Relaxed surfaces of Ni3Nb2Se8 (Pbam)

Miller indices refer to the conventional cell with roughly a = 10.8 Å, b = 14.9 Å, c = 3.5 Å. A slab's termination, or an adsorbate's site, needn't be the most stable one. Unless it was free, the lattice is the bulk crystal's, which may come from another functional.

A (110) slab (8 Nb, 12 Ni and 32 Se atoms), relaxed in r2SCAN:
52
Lattice="3.4764 0 0 0 18.4341 0 0 0 33.6827" pbc="T T F"
Se 1.738 14.565 7.508
Ni 0 16.123 7.518
Se 1.738 17.658 7.826
Nb 1.738 15.922 9.721
Se 1.738 2.078 9.96
Se 0 5.094 10.627
Se 0 14.214 10.58
Se 0 17.422 10.965
Se 0 8.276 11.257
Ni 0 1.404 11.403
Nb 1.738 3.694 11.942
Se 1.738 11.307 11.869
Ni 0 15.605 12.429
Ni 0 6.368 12.573
Se 1.738 1.378 12.995
Nb 1.738 9.036 13.039
Ni 0 11.356 13.466
Se 0 4.373 13.771
Se 0 13.791 13.9
Se 0 16.977 14.296
Se 0 7.715 14.452
Se 1.738 10.75 14.94
Nb 1.738 15.266 15.182
Ni 0 3.976 16.189
Se 1.738 2.385 16.333
Se 1.738 5.498 16.681
Se 1.738 13.505 17.002
Se 1.738 16.618 17.35
Ni 0 15.027 17.494
Nb 1.738 3.736 18.501
Se 1.738 8.253 18.742
Se 0 11.288 19.23
Se 0 2.025 19.387
Se 0 5.212 19.782
Se 0 14.63 19.912
Ni 0 7.647 20.217
Nb 1.738 9.967 20.644
Se 1.738 17.625 20.687
Ni 0 12.635 21.109
Ni 0 3.398 21.254
Nb 1.738 15.309 21.741
Se 1.738 7.696 21.814
Ni 0 17.598 22.28
Se 0 10.726 22.426
Se 0 1.58 22.717
Se 0 4.788 23.103
Se 0 13.909 23.056
Se 1.738 16.925 23.722
Nb 1.738 3.081 23.962
Se 1.738 1.345 25.857
Ni 0 2.88 26.164
Se 1.738 4.438 26.175

A (100) slab (4 Nb, 6 Ni and 16 Se atoms), relaxed in r2SCAN:
26
Lattice="3.4764 0 0 0 14.9349 0 0 0 29.3653" pbc="T T F"
Se 1.738 13.011 7.402
Ni 0 11.721 8.277
Se 1.738 10.618 9.386
Se 0 0.086 9.74
Nb 1.738 13.118 9.994
Se 0 12.561 11.859
Se 0 2.259 12.142
Ni 0 14.876 12.052
Se 1.738 9.486 12.791
Ni 0 10.849 13.615
Nb 1.738 1.787 14.027
Se 1.738 4.301 14.444
Se 0 14.826 14.362
Se 1.738 11.769 14.921
Se 0 7.359 15.004
Nb 1.738 9.254 15.338
Ni 0 3.382 15.75
Se 1.738 2.018 16.574
Se 0 9.726 17.223
Ni 0 7.409 17.313
Se 0 5.094 17.507
Nb 1.738 5.65 19.371
Se 0 7.553 19.625
Se 1.738 3.151 19.979
Ni 0 4.253 21.088
Se 1.738 5.543 21.963

A (120) slab (8 Nb, 12 Ni and 32 Se atoms), relaxed in r2SCAN with the first 29 atoms held:
52
Lattice="3.4764 0 0 0 26.27 0 0 0 31.1792" pbc="T T F"
Se 0 16.336 11.396
Se 1.738 13.243 11.736
Ni 0 9.089 12.634
Se 1.738 4.935 13.533
Ni 0 16.812 13.808
Se 1.738 18.407 13.766
Se 0 1.842 13.873
Se 0 11.014 13.928
Se 0 24.778 14.362
Se 1.738 15.366 14.483
Se 0 7.885 14.632
Se 1.738 21.728 14.781
Ni 0 5.46 15.04
Nb 1.738 3.142 15.327
Nb 1.738 9.705 15.335
Ni 0 0.399 15.706
Nb 1.738 17.363 16.078
Nb 1.738 23.926 16.085
Ni 0 21.608 16.372
Se 1.738 5.34 16.632
Se 0 19.183 16.78
Se 1.738 11.702 16.929
Se 0 2.29 17.05
Se 0 16.053 17.484
Se 0 25.226 17.539
Se 1.738 8.661 17.646
Ni 0 10.256 17.604
Se 1.738 22.133 17.879
Ni 0 17.979 18.778
Se 1.738 22.21 7.258
Se 1.738 9.452 7.587
Se 0 19.132 7.7
Ni 0 7.905 7.831
Se 0 15.913 8.205
Se 1.738 6.436 8.349
Se 1.738 12.85 8.639
Ni 0 22.623 8.768
Nb 1.738 20.434 9.135
Ni 0 17.788 9.585
Nb 1.738 15.051 9.934
Nb 1.738 8.47 9.963
Ni 0 12.721 10.228
Se 1.738 22.733 10.328
Se 0 10.302 10.634
Se 0 19.687 10.907
Se 0 7.158 11.36
Se 0 19.855 20.127
Se 0 16.638 20.662
Nb 1.738 18.423 21.412
Se 1.738 20.278 23.216
Ni 0 18.767 23.608
Se 1.738 17.207 23.698

A (010) slab (4 Nb, 6 Ni and 16 Se atoms), relaxed in r2SCAN:
26
Lattice="3.4764 0 0 0 10.8058 0 0 0 30.9804" pbc="T T F"
Se 1.738 2.447 7.408
Ni 0 3.632 8.43
Se 0 0.137 9.492
Se 1.738 4.593 9.662
Nb 1.738 2.016 9.956
Se 0 8.552 11.689
Ni 0 0.072 11.807
Se 0 2.384 11.842
Nb 1.738 8.785 13.606
Se 1.738 6.233 13.747
Se 0 10.668 14.125
Se 1.738 2.89 14.886
Ni 0 7.017 15.138
Ni 0 1.614 15.843
Se 1.738 8.293 16.094
Se 0 5.265 16.855
Se 1.738 0.83 17.233
Nb 1.738 3.382 17.375
Se 0 7.787 19.139
Ni 0 5.475 19.173
Se 0 3.149 19.291
Nb 1.738 7.419 21.025
Se 1.738 9.995 21.318
Se 0 5.54 21.489
Ni 0 9.035 22.55
Se 1.738 7.85 23.572
